Relaxed point defects in In4Sn3O12 (P-1)

Each is one defect in a periodic cell, named by the atoms that it adds and removes. Nearby atoms may have rearranged, and its site needn't be the most stable one. Unless it was free, the lattice is the bulk crystal's, which may come from another functional.

Cu in place of one In atom (CuIn23O72Sn18, atomic moments summing to 1.9 μB), loosely relaxed in r2SCAN:
114
Lattice="-7.1883 6.1933 -0.009 2.0948 2.4185 -12.0969 -11.3367 -6.1997 -0.0059" pbc="T T T"
O -10.039 -2.873 -11.722
O -7.819 -1.339 -11.65
O -8.819 4.872 -11.653
O -2.654 4.857 -11.654
O -11.022 3.342 -11.628
O -4.855 3.34 -11.635
In -12.917 4.244 -11.474
In -6.746 4.238 -11.472
In -0.565 4.248 -11.48
Sn -5.739 7.509 -11.071
Sn -10.924 1.304 -10.979
Sn -4.747 1.322 -10.971
O -12.997 1.548 -10.946
O -0.624 1.519 -10.867
O -6.845 1.571 -10.925
O -10.6 -0.556 -10.169
O -4.436 -0.525 -10.166
O -5.489 5.683 -10.19
O -15.687 2.208 -9.899
In -9.767 4.433 -9.856
In -3.642 4.421 -9.857
In -8.776 -1.829 -9.848
O -9.607 2.199 -9.647
O -3.409 2.226 -9.648
O -6.41 -2.354 -9.425
O -7.447 3.856 -9.423
O -1.253 3.869 -9.439
Sn -13.864 1.822 -9.071
Sn -7.666 1.828 -9.037
Sn -1.443 1.881 -9.002
O -14.221 -0.157 -8.639
O -8.052 -0.173 -8.586
O -8.977 6.084 -8.581
O -11.956 1.338 -8.528
O -5.76 1.349 -8.53
O 0.494 1.477 -8.398
In -11.636 -0.81 -8.27
In -5.484 -0.8 -8.263
In -6.518 5.491 -8.278
O -10.78 4.218 -7.972
O -9.779 -2.132 -7.919
O -4.683 4.266 -7.936
O -14.723 2.044 -7.189
In -10.568 2.248 -7.226
In -4.434 2.3 -7.19
O -8.402 2.119 -7.125
O -2.268 2.157 -7.117
Cu -9.664 -3.914 -7.023
Sn -8.649 -0.784 -6.683
Sn -14.858 -0.572 -6.7
Sn -9.661 5.518 -6.676
O -6.645 -1.428 -6.587
O -12.837 -1.274 -6.578
O -10.45 0.141 -6.573
O -7.638 4.878 -6.571
O -4.307 0.182 -6.545
O -5.347 6.509 -6.514
O -11.13 -3.935 -5.606
O -8.809 -2.588 -5.565
O -12.124 2.214 -5.639
O -5.94 2.211 -5.568
Sn -13.985 2.975 -5.455
O -9.781 3.743 -5.537
O -3.63 3.831 -5.531
Sn -7.755 3.104 -5.445
Sn -1.63 3.145 -5.439
In -11.993 0.151 -4.956
O -8.007 0.192 -4.98
O -1.841 0.319 -4.986
O -14.183 0.409 -4.996
In -5.836 0.11 -4.936
In -6.859 6.367 -4.916
O -11.803 -1.787 -4.152
O -5.625 -1.837 -4.159
O -6.606 4.409 -4.161
In -9.939 -3 -3.824
In -10.953 3.202 -3.849
In -4.744 3.191 -3.838
O -4.507 1.028 -3.567
O -10.649 1.073 -3.635
O -7.401 -3.633 -3.48
O -16.861 1.058 -3.549
O -8.345 2.529 -3.536
O -2.26 2.573 -3.523
Sn -14.937 0.581 -3.052
Sn -8.763 0.565 -3.076
Sn -2.595 0.574 -3.065
O -15.147 -1.431 -2.679
O -9.015 -1.44 -2.672
O -9.992 4.746 -2.691
O -0.661 0.22 -2.471
O -12.993 0.21 -2.428
O -6.842 0.183 -2.409
In -7.641 4.186 -2.281
In -12.817 -1.999 -2.248
In -6.63 -2.014 -2.244
O -10.984 -3.242 -1.928
O -11.971 2.942 -1.925
O -5.782 2.932 -1.938
O -3.409 0.812 -1.162
O -15.75 0.857 -1.171
O -9.596 0.862 -1.191
Sn -10.657 -5.096 -1.143
Sn -11.678 1.101 -1.093
Sn -5.498 1.089 -1.116
In -15.852 -1.836 -0.638
In -9.687 -1.835 -0.619
In -3.501 -1.812 -0.622
O -6.412 5.259 -0.563
O -13.769 -2.463 -0.454
O -8.613 3.744 -0.484
O -7.6 -2.439 -0.442
O -11.572 -0.923 -0.439
O -5.389 -0.923 -0.434

Cu in place of one In atom (CuIn23O72Sn18, charge +2, atomic moments summing to 1.9 μB), loosely relaxed in r2SCAN:
114
Lattice="-7.1883 6.1933 -0.009 2.0948 2.4185 -12.0969 -11.3367 -6.1997 -0.0059" pbc="T T T"
O -10.036 -2.848 -11.729
O -7.802 -1.351 -11.687
O -2.685 4.892 -11.675
O -10.997 3.343 -11.616
O -4.867 3.358 -11.573
O -8.8 4.91 -11.648
In -12.899 4.237 -11.478
In -6.753 4.261 -11.471
In -0.586 4.264 -11.497
Sn -5.725 7.535 -11.101
Sn -10.934 1.294 -11.004
Sn -4.751 1.291 -11.003
O -6.838 1.463 -10.902
O -13.002 1.557 -10.93
O -0.598 1.547 -10.786
O -4.366 -0.528 -10.153
O -10.682 -0.579 -10.139
O -5.571 5.743 -10.095
In -8.823 -1.844 -9.945
O -15.702 2.231 -9.886
In -9.719 4.396 -9.88
In -3.666 4.444 -9.878
O -9.632 2.134 -9.629
O -3.518 2.163 -9.57
O -1.438 3.909 -9.498
O -6.395 -2.321 -9.423
O -7.484 3.738 -9.439
Sn -7.713 1.705 -9.061
Sn -13.894 1.874 -9.058
Sn -1.557 1.934 -9.025
O -8.266 -0.316 -8.594
O -14.244 -0.117 -8.604
O -12.007 1.405 -8.49
O -8.669 6.129 -8.516
O -5.872 1.236 -8.415
O 0.592 2.264 -8.412
In -5.383 -0.844 -8.26
In -11.849 -0.731 -8.319
In -6.54 5.267 -8.257
O -10.294 -2.595 -8.213
O -10.645 4.226 -7.99
O -4.666 4.202 -7.96
O -14.739 2.158 -7.157
In -10.585 2.232 -7.205
In -4.432 2.242 -7.207
O -8.41 1.853 -7.051
O -2.245 2.147 -7.117
Cu -9.513 -3.921 -6.784
Sn -14.896 -0.645 -6.686
Sn -9.569 5.48 -6.654
O -5.425 6.466 -6.654
O -12.875 -1.297 -6.583
O -6.601 -1.279 -6.563
Sn -8.552 -0.459 -6.586
O -10.501 0.032 -6.649
O -4.209 0.153 -6.558
O -7.618 4.713 -6.557
O -8.839 -2.363 -5.66
O -11.085 -3.958 -5.56
O -12.144 2.216 -5.636
O -5.907 2.186 -5.565
O -9.758 3.664 -5.553
Sn -6.774 -3.091 -5.475
O -3.63 3.778 -5.54
Sn -7.746 2.999 -5.377
Sn -1.598 3.129 -5.438
In -12.024 0.15 -4.954
O -1.789 0.286 -4.98
O -14.235 0.363 -5.022
In -5.727 0.121 -4.918
O -7.91 0.314 -4.86
In -6.834 6.337 -4.886
O -11.801 -1.781 -4.167
O -5.59 -1.826 -4.151
O -6.589 4.383 -4.154
In -9.91 -2.962 -3.848
In -10.92 3.186 -3.832
In -4.721 3.198 -3.826
O -10.61 1.058 -3.675
O -7.46 -3.588 -3.574
O -16.848 1.062 -3.551
O -4.476 1.04 -3.531
O -8.364 2.552 -3.451
O -2.231 2.557 -3.528
Sn -14.924 0.593 -3.079
Sn -2.567 0.57 -3.053
Sn -8.751 0.582 -2.997
O -15.113 -1.424 -2.684
O -8.987 -1.43 -2.669
O -9.982 4.75 -2.684
O -12.974 0.243 -2.474
O -0.637 0.215 -2.472
In -12.81 -1.993 -2.266
In -6.633 -2.019 -2.258
O -6.835 0.176 -2.333
In -7.609 4.199 -2.261
O -10.964 -3.227 -1.953
O -5.769 2.942 -1.941
O -11.974 2.95 -1.924
Sn -10.623 -5.083 -1.185
O -15.714 0.861 -1.189
O -3.396 0.784 -1.136
O -9.613 0.852 -1.15
Sn -11.692 1.109 -1.094
Sn -5.487 1.108 -1.099
In -15.836 -1.809 -0.653
In -9.687 -1.848 -0.639
In -3.492 -1.776 -0.621
O -6.392 5.28 -0.56
O -13.76 -2.455 -0.46
O -7.577 -2.456 -0.452
O -11.575 -0.925 -0.452
O -8.601 3.78 -0.451
O -5.364 -0.894 -0.371

Cu in place of one In atom (CuIn23O72Sn18, charge -4), loosely relaxed in r2SCAN:
114
Lattice="-7.1883 6.1933 -0.009 2.0948 2.4185 -12.0969 -11.3367 -6.1997 -0.0059" pbc="T T T"
O -10.035 -2.869 -11.67
O -4.857 3.33 -11.672
O -2.652 4.855 -11.665
O -7.814 -1.339 -11.625
O -11.012 3.35 -11.609
O -8.821 4.871 -11.641
In -0.574 4.225 -11.481
In -6.731 4.257 -11.477
In -12.921 4.222 -11.447
Sn -10.929 1.306 -10.953
Sn -4.756 1.318 -10.994
O -0.749 1.636 -11.016
O -13.005 1.587 -10.944
O -6.845 1.561 -10.928
Sn -5.818 7.527 -10.933
O -10.59 -0.556 -10.183
O -4.445 -0.523 -10.165
O -5.438 5.638 -10.229
O -15.653 2.232 -9.858
In -3.617 4.416 -9.865
In -8.763 -1.812 -9.813
In -9.782 4.42 -9.848
O -9.575 2.211 -9.662
O -3.414 2.222 -9.692
O -6.386 -2.349 -9.387
O -7.431 3.868 -9.436
O -1.25 3.861 -9.433
Sn -1.475 1.845 -9.071
Sn -13.836 1.827 -9.032
Sn -7.645 1.85 -9.032
O 0.471 1.352 -8.764
O -14.189 -0.162 -8.69
O -7.985 -0.143 -8.576
O -11.884 1.336 -8.587
O -9.058 6.069 -8.598
O -5.73 1.394 -8.53
In -11.605 -0.826 -8.266
In -5.487 -0.759 -8.259
In -6.466 5.45 -8.278
O -10.811 4.207 -7.956
O -4.633 4.251 -7.97
O -9.767 -2.032 -7.932
Cu -9.864 -3.943 -7.199
In -10.577 2.253 -7.197
In -4.401 2.327 -7.17
O -14.428 1.866 -7.066
O -2.223 2.148 -7.142
O -8.411 2.16 -7.138
Sn -8.646 -0.778 -6.665
Sn -14.83 -0.466 -6.711
Sn -9.666 5.516 -6.677
O -6.613 -1.395 -6.581
O -12.823 -1.247 -6.574
O -7.657 4.87 -6.597
O -5.379 6.426 -6.564
O -10.447 0.175 -6.529
O -4.303 0.206 -6.541
O -12.084 2.236 -5.561
O -5.942 2.241 -5.575
O -11.174 -3.943 -5.461
O -9.784 3.749 -5.523
O -3.62 3.819 -5.543
O -8.705 -2.425 -5.428
Sn -13.975 3.006 -5.436
Sn -7.769 3.111 -5.426
Sn -1.627 3.159 -5.427
O -8.004 0.314 -5.002
O -1.843 0.29 -4.975
In -6.83 6.376 -4.956
In -5.846 0.125 -4.944
In -11.993 0.159 -4.94
O -14.171 0.322 -4.904
O -11.813 -1.754 -4.116
O -5.613 -1.808 -4.137
O -6.625 4.424 -4.148
In -9.951 -3.015 -3.855
In -10.947 3.201 -3.836
In -4.744 3.211 -3.839
O -4.509 1.043 -3.599
O -10.67 1.054 -3.567
O -7.355 -3.658 -3.451
O -16.847 1.031 -3.524
O -8.383 2.558 -3.499
O -2.284 2.589 -3.494
Sn -8.764 0.569 -3.074
Sn -2.598 0.585 -3.077
Sn -14.934 0.574 -3.007
O -9.011 -1.441 -2.659
O -10.01 4.762 -2.688
O -15.167 -1.438 -2.644
O -13.013 0.194 -2.357
O -6.84 0.196 -2.441
O -0.682 0.227 -2.429
In -12.818 -2.008 -2.227
In -6.642 -2.01 -2.246
In -7.642 4.212 -2.238
O -10.975 -3.255 -1.916
O -11.972 2.936 -1.919
O -5.803 2.94 -1.946
O -9.574 0.865 -1.174
O -3.421 0.872 -1.201
Sn -10.669 -5.113 -1.109
O -15.759 0.838 -1.131
Sn -11.66 1.092 -1.085
Sn -5.502 1.096 -1.133
In -3.521 -1.833 -0.65
In -9.689 -1.855 -0.621
In -15.874 -1.828 -0.611
O -5.415 -0.934 -0.482
O -8.637 3.756 -0.454
O -6.443 5.246 -0.51
O -13.781 -2.46 -0.435
O -7.604 -2.466 -0.443
O -11.563 -0.931 -0.419

Cu in place of one In atom (CuIn23O72Sn18, charge -1, atomic moments summing to 1 μB), loosely relaxed in r2SCAN:
114
Lattice="-7.1883 6.1933 -0.009 2.0948 2.4185 -12.0969 -11.3367 -6.1997 -0.0059" pbc="T T T"
O -10.039 -2.871 -11.712
O -4.865 3.343 -11.652
O -2.662 4.853 -11.671
O -7.826 -1.329 -11.647
O -11.021 3.355 -11.592
O -8.824 4.877 -11.642
In -12.927 4.246 -11.463
In -0.569 4.246 -11.486
In -6.748 4.251 -11.467
Sn -4.756 1.326 -10.989
O -13.009 1.581 -10.968
Sn -5.755 7.52 -11.045
Sn -10.933 1.313 -10.945
O -0.654 1.528 -10.903
O -6.843 1.563 -10.918
O -10.593 -0.556 -10.184
O -4.459 -0.514 -10.164
O -5.482 5.685 -10.202
O -15.681 2.209 -9.872
In -3.641 4.419 -9.869
In -8.776 -1.821 -9.85
In -9.781 4.437 -9.845
O -9.573 2.219 -9.657
O -3.418 2.229 -9.678
O -1.254 3.858 -9.455
O -6.417 -2.35 -9.413
O -7.43 3.874 -9.415
Sn -13.832 1.821 -9.073
Sn -7.657 1.842 -9.029
Sn -1.467 1.872 -9.017
O -14.169 -0.174 -8.711
O -8.027 -0.165 -8.572
O -1.854 -0.106 -8.575
O -11.878 1.341 -8.619
O -5.757 1.379 -8.508
O 0.449 1.458 -8.477
In -11.645 -0.816 -8.286
In -5.506 -0.78 -8.259
In -6.495 5.504 -8.269
O -9.806 -2.109 -7.964
O -10.81 4.212 -7.963
O -4.658 4.299 -7.944
In -10.57 2.243 -7.22
In -4.438 2.34 -7.167
Cu -9.765 -3.895 -7.15
O -14.441 1.846 -7.121
O -8.406 2.144 -7.124
O -2.282 2.171 -7.12
Sn -8.662 -0.828 -6.688
Sn -14.839 -0.446 -6.727
Sn -9.686 5.525 -6.674
O -6.65 -1.456 -6.589
O -12.852 -1.237 -6.583
O -10.449 0.139 -6.57
O -7.654 4.899 -6.581
O -4.333 0.194 -6.54
O -5.362 6.537 -6.54
O -8.808 -2.652 -5.625
O -12.079 2.224 -5.594
O -5.957 2.223 -5.556
O -11.23 -3.938 -5.457
Sn -13.978 2.946 -5.457
O -9.786 3.752 -5.535
O -3.65 3.867 -5.535
Sn -7.767 3.133 -5.444
Sn -1.669 3.176 -5.42
In -11.99 0.16 -4.956
O -8.028 0.164 -4.983
O -1.88 0.284 -4.97
In -5.858 0.111 -4.937
O -14.173 0.381 -4.927
In -6.866 6.396 -4.937
O -5.629 -1.832 -4.154
O -6.628 4.431 -4.162
O -11.843 -1.748 -4.125
In -9.967 -3.017 -3.862
In -10.956 3.2 -3.843
In -4.749 3.207 -3.837
O -4.54 1.025 -3.553
O -10.669 1.064 -3.59
O -7.413 -3.628 -3.479
O -16.872 1.037 -3.511
O -8.36 2.526 -3.542
O -2.324 2.589 -3.5
Sn -8.778 0.557 -3.076
Sn -2.614 0.58 -3.068
Sn -14.946 0.584 -3.024
O -9.042 -1.45 -2.689
O -15.17 -1.425 -2.653
O -10.003 4.745 -2.688
O -0.69 0.224 -2.452
O -13.024 0.218 -2.358
O -6.864 0.179 -2.411
In -6.641 -2.017 -2.252
In -7.656 4.197 -2.28
In -12.833 -1.992 -2.232
O -10.999 -3.239 -1.93
O -11.979 2.941 -1.914
O -5.805 2.937 -1.947
Sn -10.664 -5.095 -1.153
O -3.42 0.815 -1.166
O -15.759 0.876 -1.152
O -9.596 0.853 -1.176
Sn -11.68 1.101 -1.073
Sn -5.507 1.093 -1.134
In -15.867 -1.838 -0.63
In -9.699 -1.835 -0.625
In -3.51 -1.812 -0.628
O -6.423 5.264 -0.554
O -5.403 -0.922 -0.454
O -8.618 3.745 -0.483
O -13.781 -2.46 -0.442
O -7.61 -2.438 -0.45
O -11.578 -0.921 -0.415

Cu in place of one In atom (CuIn23O72Sn18, charge +1, atomic moments summing to 0.9 μB), loosely relaxed in r2SCAN:
114
Lattice="-7.1883 6.1933 -0.009 2.0948 2.4185 -12.0969 -11.3367 -6.1997 -0.0059" pbc="T T T"
O -10.038 -2.876 -11.735
O -7.816 -1.334 -11.664
O -8.813 4.884 -11.655
O -2.653 4.855 -11.653
O -11.013 3.346 -11.629
O -4.86 3.348 -11.624
In -6.753 4.236 -11.474
In -0.564 4.247 -11.48
In -12.907 4.256 -11.485
Sn -5.72 7.509 -11.105
Sn -10.915 1.304 -10.987
Sn -4.755 1.323 -10.972
O -12.988 1.548 -10.962
O -6.851 1.567 -10.92
O -0.596 1.498 -10.806
O -10.603 -0.569 -10.151
O -4.425 -0.518 -10.161
O -5.507 5.7 -10.172
In -8.774 -1.835 -9.878
O -15.695 2.206 -9.896
In -9.76 4.435 -9.863
In -3.664 4.432 -9.864
O -9.61 2.192 -9.645
O -3.443 2.241 -9.617
O -6.413 -2.347 -9.436
O -7.458 3.851 -9.421
O -1.258 3.872 -9.437
Sn -13.853 1.826 -9.108
Sn -7.677 1.817 -9.037
Sn -1.481 1.906 -8.988
O -14.202 -0.16 -8.657
O -8.097 -0.201 -8.587
O -8.931 6.104 -8.565
O -5.787 1.328 -8.51
O -11.954 1.358 -8.531
In -11.684 -0.783 -8.279
In -5.466 -0.815 -8.259
O 0.505 1.536 -8.331
In -6.545 5.49 -8.288
O -10.752 4.224 -7.977
O -9.791 -2.202 -7.909
O -4.702 4.304 -7.912
O -14.658 1.996 -7.194
In -10.551 2.246 -7.229
In -4.458 2.309 -7.189
O -8.394 2.094 -7.112
O -2.29 2.173 -7.107
Cu -9.699 -3.898 -7.045
Sn -8.64 -0.79 -6.681
Sn -14.851 -0.541 -6.712
Sn -9.661 5.522 -6.665
O -6.657 -1.464 -6.596
O -12.845 -1.263 -6.571
O -10.449 0.107 -6.598
O -7.621 4.896 -6.559
O -4.312 0.176 -6.548
O -5.358 6.594 -6.538
O -11.163 -3.937 -5.583
O -8.842 -2.687 -5.644
O -12.095 2.202 -5.645
O -5.939 2.2 -5.559
Sn -13.958 2.949 -5.456
O -9.765 3.747 -5.539
O -3.647 3.864 -5.525
Sn -7.745 3.11 -5.446
Sn -1.66 3.16 -5.425
O -8.005 0.119 -4.963
O -1.855 0.33 -4.983
O -14.185 0.44 -5.007
In -11.982 0.148 -4.947
In -5.826 0.1 -4.926
In -6.884 6.37 -4.886
O -5.61 -1.85 -4.168
O -11.804 -1.789 -4.153
O -6.598 4.409 -4.163
In -9.938 -3.004 -3.821
In -10.935 3.202 -3.846
In -4.74 3.187 -3.828
O -4.509 1.022 -3.551
O -16.856 1.056 -3.558
O -10.637 1.074 -3.637
O -7.425 -3.613 -3.5
O -8.327 2.515 -3.547
O -2.278 2.578 -3.514
Sn -14.933 0.585 -3.051
Sn -8.758 0.561 -3.07
Sn -2.597 0.572 -3.055
O -15.139 -1.425 -2.675
O -9.019 -1.445 -2.685
O -9.974 4.74 -2.688
O -0.654 0.222 -2.487
O -12.987 0.223 -2.447
O -6.838 0.173 -2.402
In -7.641 4.179 -2.288
In -12.815 -1.992 -2.245
In -6.624 -2.016 -2.249
O -10.986 -3.241 -1.935
O -5.78 2.93 -1.934
O -11.97 2.95 -1.925
Sn -10.65 -5.091 -1.156
O -15.744 0.878 -1.181
O -9.595 0.856 -1.189
O -3.404 0.781 -1.143
Sn -11.676 1.108 -1.1
Sn -5.498 1.086 -1.111
In -15.845 -1.845 -0.645
In -9.686 -1.829 -0.627
In -3.499 -1.799 -0.616
O -6.4 5.262 -0.577
O -8.61 3.755 -0.482
O -13.758 -2.472 -0.448
O -7.599 -2.428 -0.445
O -11.574 -0.922 -0.447
O -5.384 -0.917 -0.407

Cu in place of one In atom (CuIn23O72Sn18, charge +3, atomic moments summing to 0.9 μB), loosely relaxed in r2SCAN:
114
Lattice="-7.1883 6.1933 -0.009 2.0948 2.4185 -12.0969 -11.3367 -6.1997 -0.0059" pbc="T T T"
O -9.015 1.471 -11.92
O -7.711 -1.281 -11.759
O -9.928 -2.807 -11.694
O -10.899 3.214 -11.655
O -2.642 4.839 -11.665
O -8.83 4.95 -11.669
O -4.926 3.253 -11.557
In -12.842 4.151 -11.479
In -0.527 4.215 -11.477
In -6.73 4.342 -11.505
O -7.842 1.51 -11.258
Sn -5.727 7.541 -11.029
Sn -4.622 1.309 -10.919
O -13.075 1.611 -10.942
O -0.61 1.669 -10.942
Sn -11.029 1.301 -10.755
O -4.397 -0.614 -10.278
O -5.477 5.674 -10.207
O -10.598 -0.568 -10.132
In -8.753 -1.756 -9.904
In -9.747 4.433 -9.863
In -3.605 4.437 -9.849
O -15.779 2.239 -9.711
O -3.352 2.207 -9.605
O -6.46 -2.343 -9.48
O -7.453 3.773 -9.51
O -9.729 2.254 -9.44
O -1.261 3.877 -9.431
O -5.791 1.365 -9.076
Sn -13.896 1.824 -9.036
Sn -7.79 1.835 -8.989
Sn -1.415 1.861 -9.026
O -8.001 -0.15 -8.609
O -14.262 -0.145 -8.583
O -11.962 1.324 -8.608
O -8.982 6.048 -8.64
O 0.463 1.353 -8.511
In -5.52 -0.799 -8.343
In -6.514 5.406 -8.288
In -11.636 -0.84 -8.242
O -9.751 -1.997 -7.951
O -4.681 4.201 -7.987
O -10.845 4.254 -7.976
In -4.413 2.276 -7.302
In -9.56 -3.94 -7.16
In -10.616 2.291 -7.217
O -8.399 2.017 -7.06
O -14.575 2.097 -7.113
O -2.221 2.074 -7.127
Sn -14.832 -0.684 -6.652
Sn -8.656 -0.688 -6.664
Sn -2.492 -0.638 -6.715
O -4.366 0.25 -6.702
O -12.82 -1.343 -6.569
O -6.645 -1.317 -6.605
O -10.483 0.19 -6.561
O -7.665 4.856 -6.608
O -5.31 6.372 -6.484
O -5.969 2.218 -5.675
O -12.115 2.224 -5.589
O -3.619 3.725 -5.551
O -9.799 3.762 -5.576
O -11.109 -3.986 -5.549
O -8.759 -2.481 -5.512
Sn -6.746 -3.091 -5.413
Sn -7.781 3.12 -5.44
Sn -1.617 3.063 -5.442
In -11.977 0.13 -4.951
In -5.854 0.157 -4.986
O -1.868 0.31 -5.005
O -8.039 0.177 -4.891
O -14.15 0.276 -4.931
In -6.857 6.341 -4.901
O -5.62 -1.769 -4.165
O -6.61 4.39 -4.162
O -11.797 -1.817 -4.14
In -9.955 -3.009 -3.879
In -10.943 3.213 -3.872
In -4.772 3.178 -3.864
O -4.533 1.037 -3.595
O -10.709 1.048 -3.524
O -16.867 1.055 -3.457
O -14.517 2.54 -3.474
O -8.4 2.535 -3.541
O -2.23 2.527 -3.511
Sn -2.619 0.551 -3.087
Sn -14.888 0.571 -3.041
Sn -8.788 0.568 -3.014
O -15.124 -1.458 -2.673
O -9.989 4.742 -2.699
O -8.997 -1.54 -2.573
O -0.67 0.208 -2.469
O -6.877 0.196 -2.356
In -12.898 -2.05 -2.303
O -12.935 0.119 -2.267
In -7.648 4.169 -2.285
In -6.636 -1.968 -2.234
O -10.948 -3.18 -1.857
O -5.795 2.936 -1.934
O -12.017 3.023 -1.948
Sn -10.617 -5.156 -1.209
O -3.412 0.834 -1.183
O -15.68 0.858 -1.169
O -9.602 0.962 -1.175
Sn -11.627 1.223 -1.162
Sn -5.507 1.098 -1.11
Cu -9.463 -2.436 -0.995
In -15.824 -1.851 -0.638
In -3.471 -1.742 -0.638
O -8.594 3.808 -0.472
O -6.369 5.272 -0.511
O -13.656 -2.352 -0.383
O -7.732 -2.276 -0.353
O -5.39 -0.926 -0.431

Cu in place of one In atom (CuIn23O72Sn18, charge +4), loosely relaxed in r2SCAN:
114
Lattice="-7.1883 6.1933 -0.009 2.0948 2.4185 -12.0969 -11.3367 -6.1997 -0.0059" pbc="T T T"
O -10.047 -2.891 -11.732
O -7.848 -1.361 -11.736
O -11.062 3.295 -11.722
O -8.807 4.809 -11.696
O -4.848 3.311 -11.63
O -2.656 4.806 -11.616
In -12.933 4.212 -11.523
In -6.73 4.2 -11.473
In -0.576 4.209 -11.431
Sn -10.975 1.294 -10.961
O -13.084 1.592 -10.987
O -6.857 1.571 -10.962
Sn -5.743 7.477 -11.043
Sn -4.775 1.325 -10.93
O -0.619 1.535 -10.859
O -10.632 -0.571 -10.163
O -4.472 -0.561 -10.238
O -5.466 5.662 -10.154
In -8.792 -1.788 -9.859
In -9.796 4.427 -9.883
In -3.628 4.418 -9.805
O -15.823 2.202 -9.71
O -9.626 2.223 -9.696
O -3.422 2.21 -9.621
O -6.492 -2.341 -9.473
O -1.278 3.846 -9.389
O -7.46 3.853 -9.437
Sn -13.894 1.83 -9.073
Sn -7.684 1.844 -9.084
Sn -1.481 1.836 -9.002
O -8.034 -0.139 -8.652
O -11.964 1.361 -8.625
O -5.755 1.362 -8.596
O -9.063 6.046 -8.608
O -14.215 -0.145 -8.511
In -11.702 -0.792 -8.257
In -5.527 -0.781 -8.325
O 0.36 1.346 -8.292
In -6.535 5.406 -8.264
O -10.862 4.224 -7.996
O -9.79 -1.979 -7.907
O -4.675 4.228 -7.9
In -10.636 2.286 -7.256
In -4.43 2.252 -7.2
In -9.611 -3.906 -7.053
O -8.446 2.04 -7.146
O -14.658 2.146 -7.119
O -2.224 2.114 -7.084
Sn -8.684 -0.551 -6.723
Sn -9.708 5.51 -6.704
O -6.697 -1.285 -6.596
Sn -14.867 -0.726 -6.61
O -10.535 0.228 -6.584
O -7.687 4.848 -6.557
O -12.804 -1.358 -6.477
O -4.345 0.177 -6.545
O -5.327 6.398 -6.348
O -12.169 2.239 -5.606
O -5.96 2.221 -5.575
O -9.813 3.742 -5.558
Sn -6.759 -3.023 -5.52
O -8.884 -2.338 -5.453
Sn -7.806 3.041 -5.459
O -3.615 3.705 -5.477
Sn -1.626 3.034 -5.374
O -11.013 -3.954 -5.203
In -11.991 0.174 -4.96
O -8.013 0.364 -5.006
O -1.887 0.388 -5.012
In -5.841 0.144 -4.926
O -14.187 0.249 -4.909
In -6.956 6.269 -4.936
O -11.639 -1.769 -4.112
O -5.682 -1.836 -4.127
O -6.609 4.394 -4.132
Cu -10.053 -2.76 -3.907
O -8.807 -4.171 -3.807
In -4.813 3.135 -3.83
In -10.916 3.207 -3.844
O -7.425 -3.687 -3.556
O -10.671 1.071 -3.609
O -4.501 1.007 -3.539
O -8.409 2.561 -3.519
O -2.186 2.576 -3.442
Sn -8.775 0.581 -3.111
Sn -14.812 0.356 -2.997
Sn -2.57 0.582 -3.04
O -9.059 -1.514 -2.844
O -9.929 4.766 -2.666
O -15.204 -1.545 -2.634
O -0.463 0.282 -2.639
O -12.918 0.12 -2.461
O -6.876 0.16 -2.422
In -7.638 4.161 -2.252
In -12.728 -2.079 -2.166
In -6.527 -1.966 -2.163
O -10.817 -3.256 -2.119
O -11.981 2.901 -1.96
O -5.824 2.884 -1.909
O -15.817 0.873 -1.35
O -9.572 0.708 -1.199
O -3.386 0.807 -1.15
Sn -10.688 -5.106 -1.098
Sn -11.647 1.055 -1.1
Sn -5.494 1.062 -1.082
In -9.658 -1.798 -0.668
In -15.896 -1.939 -0.596
In -3.477 -1.829 -0.597
O -7.64 -2.458 -0.505
O -11.584 -1.002 -0.471
O -8.608 3.712 -0.458
O -6.42 5.255 -0.524
O -13.787 -2.485 -0.424
O -5.387 -0.957 -0.438
